Relaxed point defects in NaTl4In5Se10 (R-3m)

Each is one defect in a periodic cell, named by the atoms that it adds and removes. Nearby atoms may have rearranged, and its site needn't be the most stable one. Unless it was free, the lattice is the bulk crystal's, which may come from another functional.

One interstitial Se atom (In80Na16Se161Tl64, charge -2), loosely relaxed in r2SCAN+rVV10:
321
Lattice="-16.0401 0 0 -8.02 -13.8911 0 -8.02 4.6304 37.4284" pbc="T T T"
Na -22.05 -10.423 0.014
Na -18.046 -10.42 0.007
Na -14.032 -10.421 0.009
Na -10.017 -10.423 0.013
Na -16.039 -6.947 0.009
Na -12.025 -6.948 0.011
Na -8.019 -6.947 -0.001
Na -4.012 -6.945 -0.003
Na -14.033 -3.472 0.009
Na -10.026 -3.471 -0.004
Na -2.006 -3.472 -0.002
Na -16.033 -0.003 0.015
Na -12.026 -0.002 0.014
Na -8.023 0.001 -0.003
Na -4.008 -0.001 0.001
Se -8.027 -4.631 1.836
Se -4.004 -4.629 1.836
Se -6.014 -1.145 1.838
Se -20.051 -11.576 1.885
Se -16.042 -11.57 1.868
Se -12.023 -11.571 1.871
Se -8.014 -11.576 1.888
Se -18.045 -8.104 1.866
Se -14.033 -8.1 1.877
Se -10.022 -8.106 1.87
Se -6.014 -8.107 1.864
Se -16.035 -4.623 1.869
Se -12.032 -4.624 1.869
Se -14.033 -1.151 1.888
Se -10.029 -1.152 1.865
Se -1.997 -1.151 1.866
In -22.058 -12.735 3.434
In -18.046 -12.735 3.417
In -14.039 -12.738 3.397
In -10.031 -12.737 3.421
In -20.054 -9.258 3.416
In -16.047 -9.262 3.415
In -12.032 -9.262 3.417
In -8.024 -9.26 3.42
In -18.055 -5.786 3.395
In -14.039 -5.786 3.416
In -10.025 -5.786 3.397
In -6.019 -5.785 3.378
In -16.047 -2.317 3.42
In -12.032 -2.318 3.42
In -8.02 -2.318 3.38
In -4.017 -2.317 3.381
Se -22.061 -10.41 4.946
Se -18.054 -10.421 4.935
Se -14.044 -10.434 4.925
Se -10.031 -10.421 4.939
Se -20.066 -6.933 4.914
Se -16.061 -6.941 4.924
Se -12.024 -6.94 4.926
Se -8.016 -6.931 4.913
Se -18.071 -3.476 4.916
Se -14.042 -3.474 4.94
Se -10.013 -3.474 4.915
Se -6.024 -3.477 4.874
Se -16.055 -0.008 4.948
Se -12.027 -0.007 4.946
Se -8.018 -0.017 4.915
Se -4.027 -0.019 4.917
Tl -24.057 -11.574 7.246
Tl -20.058 -11.577 7.248
Tl -16.049 -11.614 7.208
Tl -12.031 -11.616 7.21
Tl -22.059 -8.075 7.227
Tl -18.084 -8.085 7.206
Tl -14.04 -8.101 7.163
Tl -9.987 -8.081 7.208
Tl -20.09 -4.607 7.215
Tl -16.076 -4.606 7.21
Tl -11.996 -4.602 7.21
Tl -7.989 -4.61 7.22
Tl -18.07 -1.169 7.226
Tl -10.005 -1.167 7.226
Tl -6.018 -1.199 7.215
Tl -14.034 -1.147 7.249
Se -16.049 -9.258 9.364
Se -12.019 -9.257 9.365
Se -14.032 -5.772 9.366
Se -9.968 -5.75 9.437
Se -18.11 -5.749 9.426
Se -6.018 1.087 9.422
Se -24.034 -9.259 9.495
Se -20.079 -9.26 9.494
Se -22.059 -5.77 9.539
Se -20.067 -2.32 9.532
Se -16.053 -2.285 9.488
Se -12.019 -2.284 9.494
Se -8.011 -2.319 9.538
Se -18.03 1.14 9.488
Se -10.044 1.14 9.494
Se -14.037 1.164 9.534
In -14.038 -10.403 10.885
In -16.036 -6.947 10.892
In -12.042 -6.948 10.902
In -18.055 -10.419 10.984
In -10.027 -10.418 10.984
In -20.056 -6.945 11.04
In -8.023 -6.946 11.042
In -18.051 -3.468 11.035
In -14.04 -3.468 10.983
In -10.03 -3.467 11.043
In -8.027 0.001 11.039
In -4.014 0 11.034
In -22.061 -10.427 11.089
In -6.021 -3.47 11.095
In -16.038 0.006 11.087
In -12.046 0.007 11.09
Se -15.984 -11.513 12.431
Se -12.104 -11.517 12.428
Se -17.971 -8.082 12.439
Se -10.109 -8.084 12.446
Se -16.03 -4.713 12.433
Se -12.057 -4.707 12.443
Se -14.037 -8.095 12.483
Se -24.106 -11.558 12.577
Se -20.023 -11.557 12.581
Se -22.062 -8.105 12.575
Se -20.043 -4.64 12.598
Se -8.042 -4.641 12.601
Se -18.055 -1.16 12.57
Se -14.046 -1.201 12.576
Se -10.034 -1.157 12.576
Se -6.023 -1.141 12.599
Tl -16.058 -9.268 14.788
Tl -12.016 -9.284 14.782
Tl -18.009 -5.812 14.827
Tl -10.075 -5.809 14.824
Tl -14.044 -5.736 14.791
Tl -6.024 1.208 14.825
Tl -24.18 -9.177 14.88
Tl -19.927 -9.169 14.863
Tl -22.056 -5.815 14.919
Tl -16.048 -2.478 14.871
Tl -12.027 -2.46 14.886
Tl -20.02 -2.298 14.925
Tl -8.052 -2.302 14.919
Tl -18.206 1.238 14.858
Tl -14.041 1.156 14.876
Tl -9.871 1.229 14.854
Se -22.038 -9.987 16.702
Se -16.445 -0.214 16.66
Se -11.631 -0.19 16.68
Se -26.069 -10.416 17.222
Se -18.028 -10.406 17.21
Se -14.035 -10.392 17.203
Se -16.016 -6.952 17.201
Se -12.056 -6.954 17.197
Se -24.123 -6.852 17.186
Se -19.989 -6.844 17.19
Se -18.093 -3.575 17.197
Se -9.982 -3.57 17.19
Se -22.056 -3.471 17.208
Se -20.171 0.012 17.196
Se -7.899 0.007 17.193
Se -14.039 -3.444 17.25
Se -14.059 1.124 18.012
In -22.056 -8.052 18.542
In -18.093 -1.18 18.529
In -9.983 -1.177 18.535
In -18.04 -8.081 18.719
In -14.038 -8.104 18.744
In -10.036 -8.079 18.72
In -16.056 -4.651 18.731
In -12.02 -4.65 18.724
In -8 2.31 18.723
In -4.038 2.312 18.729
In -19.91 -11.493 18.816
In -24.054 -4.625 18.762
In -20.061 -4.624 18.767
In -22.057 -1.169 18.77
In -24.22 -11.49 18.859
In -14.043 -1.334 18.939
Se -24.006 -9.217 20.191
Se -20.116 -9.225 20.18
Se -16.141 -2.292 20.214
Se -11.946 -2.296 20.21
Se -18.061 1.071 20.192
Se -10.027 1.082 20.178
Se -16.064 -9.274 20.277
Se -12.018 -9.272 20.278
Se -22.061 -5.823 20.256
Se -18.045 -5.799 20.316
Se -14.04 -5.775 20.281
Se -10.031 -5.793 20.312
Se -20.03 -2.303 20.26
Se -8.053 -2.303 20.257
Se -6.022 1.163 20.321
Se -14.015 1.155 21.308
Tl -25.995 -10.461 22.524
Tl -18.123 -10.465 22.511
Tl -14.037 -10.415 22.531
Tl -16.041 -6.95 22.535
Tl -12.022 -6.944 22.538
Tl -22.058 -3.474 22.512
Tl -14.034 -3.397 22.536
Tl -24.018 -6.974 22.606
Tl -20.079 -6.979 22.594
Tl -18.054 -3.451 22.608
Tl -10.015 -3.436 22.615
Tl -20.023 -0.017 22.597
Tl -8.057 -0.013 22.59
Tl -22.051 -10.286 22.656
Tl -16.14 -0.05 22.667
Tl -11.901 -0.062 22.669
Se -14.025 -8.099 24.844
Se -20.026 2.315 24.849
Se -26.043 -8.113 24.857
Se -18.05 -8.114 24.856
Se -24.047 -4.63 24.894
Se -20.052 -4.632 24.89
Se -16.027 -4.615 24.851
Se -12.025 -4.613 24.856
Se -22.051 -1.162 24.885
Se -14.024 -1.164 24.916
Se -16.038 2.326 24.917
Se -12.015 2.323 24.924
Se -8.028 2.313 24.853
Se -22.045 -8.013 24.998
Se -18.114 -1.201 24.979
Se -9.935 -1.202 24.997
In -28.068 -9.26 26.365
In -24.059 -9.256 26.435
In -20.038 -9.258 26.436
In -16.031 -9.261 26.364
In -26.059 -5.791 26.38
In -18.041 -5.791 26.378
In -14.03 -5.794 26.365
In -16.037 -2.325 26.424
In -12.023 -2.323 26.433
In -22.05 1.157 26.374
In -18.048 1.159 26.423
In -14.03 1.156 26.405
In -10.012 1.161 26.432
In -22.05 -5.781 26.477
In -24.045 -2.321 26.475
In -20.053 -2.32 26.461
Se -26.087 -10.41 27.939
Se -18.017 -10.408 27.945
Se -14.032 -10.417 27.892
Se -16.032 -6.953 27.895
Se -12.033 -6.953 27.896
Se -14.034 -3.504 27.938
Se -22.054 -10.427 27.965
Se -24.104 -6.944 27.986
Se -20 -6.945 27.987
Se -22.05 -3.474 27.97
Se -18.025 -3.517 27.975
Se -10.042 -3.52 27.982
Se -20.074 0.032 27.974
Se -16.038 -0.004 27.953
Se -12.031 -0.004 27.963
Se -7.989 0.037 27.983
Tl -26.092 -8.107 30.209
Tl -22.049 -8.1 30.202
Tl -18.015 -8.108 30.213
Tl -14.03 -8.112 30.189
Tl -16.028 -4.654 30.208
Tl -12.038 -4.656 30.21
Tl -24.07 -4.634 30.248
Tl -20.032 -4.637 30.248
Tl -18.048 -1.165 30.197
Tl -14.039 -1.174 30.203
Tl -10.011 -1.165 30.198
Tl -22.054 -1.143 30.244
Tl -20.063 2.338 30.208
Tl -16.05 2.317 30.206
Tl -12.017 2.323 30.208
Tl -7.999 2.336 30.214
Se -28.076 -9.253 32.509
Se -24.057 -9.251 32.482
Se -20.036 -9.25 32.486
Se -16.018 -9.252 32.513
Se -26.058 -5.788 32.497
Se -22.045 -5.786 32.502
Se -18.036 -5.788 32.501
Se -14.028 -5.803 32.507
Se -24.049 -2.313 32.503
Se -20.042 -2.314 32.504
Se -16.039 -2.324 32.484
Se -12.017 -2.322 32.481
Se -22.046 1.158 32.501
Se -18.048 1.157 32.483
Se -14.027 1.159 32.469
Se -10.005 1.158 32.484
In -28.071 -6.949 34.033
In -24.054 -6.946 34.021
In -20.043 -6.946 34.023
In -16.029 -6.95 34.038
In -26.06 -3.475 34.019
In -22.047 -3.474 34.029
In -18.041 -3.476 34.023
In -14.029 -3.477 34.009
In -24.053 0 34.023
In -20.046 -0.002 34.025
In -16.037 -0.003 33.998
In -12.022 -0.003 34
In -22.051 3.476 34.036
In -18.043 3.472 34.009
In -14.031 3.475 33.998
In -10.016 3.472 34.013
Se -26.069 -1.162 35.549
Se -14.036 -1.161 35.535
Se -16.04 2.311 35.534
Se -12.033 2.31 35.537
Se -30.073 -8.109 35.583
Se -26.063 -8.11 35.556
Se -22.055 -8.113 35.55
Se -18.046 -8.112 35.561
Se -28.071 -4.632 35.556
Se -24.061 -4.636 35.561
Se -20.049 -4.637 35.565
Se -16.038 -4.633 35.56
Se -22.055 -1.163 35.564
Se -18.041 -1.161 35.551
Se -24.063 2.309 35.561
Se -20.048 2.31 35.559
Na -14.041 1.161 37.414

One interstitial Na atom (In80Na17Se160Tl64, charge +1), relaxed in r2SCAN+rVV10:
321
Lattice="-16.0401 0 0 -8.02 -13.8911 0 -8.02 4.6304 37.4284" pbc="T T T"
Se -20.049 -11.571 1.891
Se -16.04 -11.57 1.892
Se -12.029 -11.571 1.886
Se -8.019 -11.571 1.887
Se -18.044 -8.097 1.893
Se -14.035 -8.097 1.887
Se -10.025 -8.1 1.879
Se -6.012 -8.098 1.888
Se -16.04 -4.625 1.886
Se -12.032 -4.623 1.881
Se -8.016 -4.622 1.878
Se -4.008 -4.626 1.887
Se -14.035 -1.151 1.887
Se -6.014 -1.15 1.887
Se -2.004 -1.151 1.884
Se -10.024 -1.15 1.888
In -22.061 -12.732 3.422
In -18.05 -12.731 3.424
In -14.038 -12.731 3.422
In -10.03 -12.732 3.42
In -20.054 -9.259 3.423
In -16.043 -9.258 3.424
In -12.033 -9.26 3.415
In -8.024 -9.259 3.416
In -18.047 -5.783 3.422
In -14.041 -5.783 3.417
In -10.027 -5.785 3.401
In -6.019 -5.783 3.416
In -16.045 -2.313 3.419
In -12.035 -2.313 3.417
In -8.022 -2.314 3.416
In -4.011 -2.312 3.418
Se -12.03 -6.941 4.938
Se -8.032 -6.942 4.941
Se -10.031 -3.48 4.941
Se -6.019 -3.471 4.95
Se -22.066 -10.417 4.955
Se -18.052 -10.417 4.959
Se -14.038 -10.416 4.955
Se -10.031 -10.417 4.95
Se -20.059 -6.943 4.953
Se -16.044 -6.944 4.956
Se -18.051 -3.47 4.952
Se -14.041 -3.472 4.951
Se -16.049 -0.002 4.951
Se -12.038 -0.003 4.955
Se -8.026 -0.003 4.954
Se -4.016 -0.001 4.951
Tl -24.065 -11.578 7.226
Tl -20.063 -11.578 7.214
Tl -16.031 -11.578 7.213
Tl -12.026 -11.578 7.225
Tl -22.079 -8.087 7.2
Tl -18.047 -8.086 7.212
Tl -14.017 -8.087 7.2
Tl -10.027 -8.105 7.202
Tl -20.047 -4.62 7.226
Tl -16.044 -4.62 7.226
Tl -12.038 -4.623 7.202
Tl -8.012 -4.621 7.202
Tl -18.047 -1.153 7.23
Tl -14.044 -1.153 7.228
Tl -10.029 -1.178 7.2
Tl -6.011 -1.153 7.226
Se -24.066 -9.263 9.527
Se -12.027 -9.262 9.527
Se -20.078 -9.236 9.5
Se -16.011 -9.236 9.5
Se -22.052 -5.775 9.526
Se -18.045 -5.776 9.544
Se -14.04 -5.775 9.526
Se -10.025 -5.781 9.505
Se -20.048 -2.307 9.544
Se -16.044 -2.308 9.546
Se -12.041 -2.309 9.526
Se -8.012 -2.309 9.526
Se -10.025 1.13 9.497
Se -18.046 1.161 9.546
Se -14.043 1.16 9.541
Se -6.009 1.161 9.542
In -18.048 -10.414 10.898
In -12.027 -6.938 11.022
In -8.03 -6.938 11.022
In -10.029 -3.477 11.025
In -22.065 -10.417 11.055
In -14.032 -10.416 11.056
In -10.03 -10.418 11.06
In -20.057 -6.934 11.056
In -16.04 -6.935 11.056
In -18.049 -3.466 11.068
In -14.042 -3.469 11.059
In -6.016 -3.468 11.058
In -16.047 0.002 11.068
In -12.039 -0.002 11.052
In -8.019 -0.003 11.052
In -4.01 0.002 11.066
Se -24.067 -11.574 12.603
Se -20.05 -11.572 12.561
Se -16.054 -11.573 12.56
Se -12.038 -11.575 12.604
Se -22.09 -8.089 12.565
Se -18.053 -8.112 12.561
Se -14.015 -8.088 12.568
Se -10.033 -8.091 12.571
Se -20.06 -4.631 12.602
Se -16.046 -4.631 12.603
Se -12.027 -4.636 12.573
Se -8.035 -4.634 12.574
Se -18.052 -1.157 12.605
Se -14.041 -1.159 12.601
Se -10.033 -1.189 12.563
Se -6.025 -1.159 12.599
Na -18.053 -10.425 14.15
Tl -24.142 -9.263 14.868
Tl -11.952 -9.265 14.871
Tl -18.047 -5.803 14.87
Tl -10.028 -5.787 14.884
Tl -22.093 -5.714 14.872
Tl -14.002 -5.712 14.871
Tl -12.079 -2.381 14.869
Tl -7.977 -2.38 14.871
Tl -20.04 -2.305 14.9
Tl -16.054 -2.306 14.898
Tl -18.047 1.148 14.898
Tl -14.017 1.171 14.87
Tl -6.035 1.169 14.87
Tl -20.459 -9.011 15.077
Tl -15.637 -9.024 15.07
Tl -10.018 0.679 15.08
Se -18.046 -10.416 17.077
Se -26.063 -10.427 17.21
Se -22.086 -10.414 17.203
Se -14 -10.418 17.202
Se -24.049 -6.948 17.186
Se -20.06 -6.909 17.207
Se -16.025 -6.911 17.201
Se -12.036 -6.948 17.184
Se -22.043 -3.464 17.208
Se -18.042 -3.478 17.203
Se -14.043 -3.463 17.211
Se -10.024 -3.458 17.186
Se -20.057 0.008 17.201
Se -16.029 0.008 17.201
Se -12.046 -0.026 17.205
Se -7.996 -0.024 17.208
In -20.049 -11.574 18.681
In -16.045 -11.575 18.683
In -18.046 -8.106 18.681
In -10.027 -8.103 18.719
In -12.031 -4.632 18.716
In -8.021 -4.63 18.716
In -18.044 -1.156 18.701
In -22.071 -8.093 18.757
In -14.023 -8.095 18.751
In -20.048 -4.605 18.764
In -16.042 -4.607 18.762
In -22.032 -1.169 18.763
In -14.058 -1.168 18.763
In -10.025 -1.174 18.759
In -20.03 2.302 18.76
In -16.063 2.302 18.761
Se -20.035 -9.275 20.2
Se -16.062 -9.274 20.199
Se -18.047 -5.806 20.245
Se -10.029 -5.791 20.231
Se -14.026 1.163 20.243
Se -10.029 1.175 20.204
Se -6.031 1.163 20.244
Se -24.07 -9.264 20.263
Se -12.03 -9.264 20.261
Se -22.063 -5.784 20.263
Se -14.035 -5.786 20.26
Se -20.036 -2.309 20.271
Se -16.06 -2.309 20.271
Se -12.037 -2.325 20.261
Se -8.019 -2.326 20.263
Se -18.048 1.135 20.271
Tl -26.065 -10.419 22.568
Tl -22.042 -10.411 22.556
Tl -18.043 -10.419 22.554
Tl -14.045 -10.41 22.556
Tl -20.05 -6.96 22.553
Tl -16.035 -6.961 22.556
Tl -24.068 -6.942 22.563
Tl -12.021 -6.943 22.561
Tl -22.053 -3.474 22.57
Tl -18.041 -3.492 22.578
Tl -14.033 -3.476 22.569
Tl -10.022 -3.484 22.563
Tl -20.061 0.008 22.577
Tl -16.026 0.007 22.574
Tl -12.017 0.002 22.557
Tl -8.031 0.003 22.554
Se -26.059 -8.103 24.837
Se -22.05 -8.101 24.834
Se -18.039 -8.103 24.829
Se -14.025 -8.101 24.836
Se -24.052 -4.629 24.838
Se -20.045 -4.64 24.829
Se -16.031 -4.64 24.829
Se -12.024 -4.63 24.836
Se -22.056 -1.155 24.83
Se -18.038 -1.157 24.822
Se -14.02 -1.155 24.829
Se -10.018 -1.16 24.835
Se -20.051 2.321 24.829
Se -16.027 2.323 24.828
Se -12.022 2.316 24.83
Se -8.015 2.315 24.829
In -28.066 -9.263 26.372
In -24.056 -9.262 26.369
In -20.046 -9.264 26.366
In -16.037 -9.264 26.364
In -26.061 -5.791 26.37
In -22.052 -5.792 26.371
In -18.041 -5.793 26.368
In -14.03 -5.792 26.37
In -24.058 -2.319 26.372
In -20.048 -2.321 26.359
In -16.034 -2.32 26.36
In -12.025 -2.32 26.369
In -22.053 1.155 26.367
In -18.041 1.157 26.359
In -14.03 1.156 26.365
In -10.021 1.154 26.366
Se -26.064 -10.429 27.887
Se -22.053 -10.424 27.887
Se -18.044 -10.424 27.886
Se -14.036 -10.424 27.888
Se -24.06 -6.951 27.892
Se -20.049 -6.953 27.889
Se -16.039 -6.953 27.888
Se -12.029 -6.951 27.892
Se -22.051 -3.477 27.887
Se -18.044 -3.476 27.879
Se -14.038 -3.477 27.887
Se -10.024 -3.48 27.892
Se -20.046 -0.008 27.878
Se -16.042 -0.007 27.878
Se -12.029 -0.005 27.886
Se -8.02 -0.005 27.889
Tl -26.062 -8.109 30.197
Tl -22.052 -8.107 30.196
Tl -18.042 -8.108 30.195
Tl -14.032 -8.107 30.197
Tl -24.056 -4.633 30.195
Tl -20.046 -4.634 30.195
Tl -16.039 -4.634 30.194
Tl -12.029 -4.633 30.196
Tl -22.051 -1.161 30.195
Tl -18.041 -1.162 30.196
Tl -14.034 -1.16 30.195
Tl -10.022 -1.162 30.196
Tl -20.048 2.31 30.195
Tl -16.036 2.311 30.195
Tl -12.027 2.312 30.194
Tl -8.018 2.312 30.195
Se -28.063 -9.26 32.468
Se -24.051 -9.261 32.471
Se -20.043 -9.259 32.469
Se -16.032 -9.261 32.471
Se -26.059 -5.787 32.467
Se -22.046 -5.788 32.468
Se -18.038 -5.788 32.469
Se -14.027 -5.788 32.47
Se -24.051 -2.314 32.467
Se -20.042 -2.315 32.471
Se -16.033 -2.314 32.468
Se -12.023 -2.315 32.47
Se -22.049 1.158 32.469
Se -18.036 1.158 32.47
Se -14.028 1.158 32.468
Se -10.017 1.158 32.471
In -28.065 -6.948 33.996
In -24.056 -6.945 33.998
In -20.045 -6.947 33.997
In -16.037 -6.946 33.999
In -26.058 -3.474 33.998
In -22.053 -3.475 33.998
In -18.039 -3.475 33.999
In -14.032 -3.473 33.998
In -24.055 -0.003 33.997
In -20.046 0 33.999
In -16.034 -0.002 33.997
In -12.027 -0.001 33.999
In -22.049 3.471 33.999
In -18.042 3.472 33.998
In -14.029 3.47 33.999
In -10.022 3.472 33.998
Se -30.076 -8.107 35.533
Se -26.066 -8.107 35.533
Se -22.058 -8.107 35.532
Se -18.046 -8.107 35.534
Se -28.07 -4.635 35.531
Se -24.062 -4.636 35.535
Se -20.052 -4.634 35.533
Se -16.04 -4.636 35.535
Se -26.067 -1.163 35.534
Se -22.056 -1.163 35.533
Se -18.047 -1.162 35.532
Se -14.036 -1.163 35.534
Se -24.062 2.31 35.532
Se -20.051 2.311 35.535
Se -16.042 2.311 35.532
Se -12.031 2.31 35.535
Na -28.071 -9.259 37.421
Na -24.062 -9.259 37.421
Na -20.052 -9.26 37.419
Na -16.041 -9.26 37.419
Na -26.066 -5.787 37.423
Na -22.057 -5.787 37.422
Na -18.046 -5.787 37.419
Na -14.034 -5.787 37.422
Na -24.062 -2.314 37.421
Na -20.053 -2.314 37.419
Na -16.04 -2.315 37.419
Na -12.03 -2.316 37.421
Na -22.058 1.159 37.418
Na -18.047 1.16 37.419
Na -14.036 1.159 37.419
Na -10.026 1.158 37.42
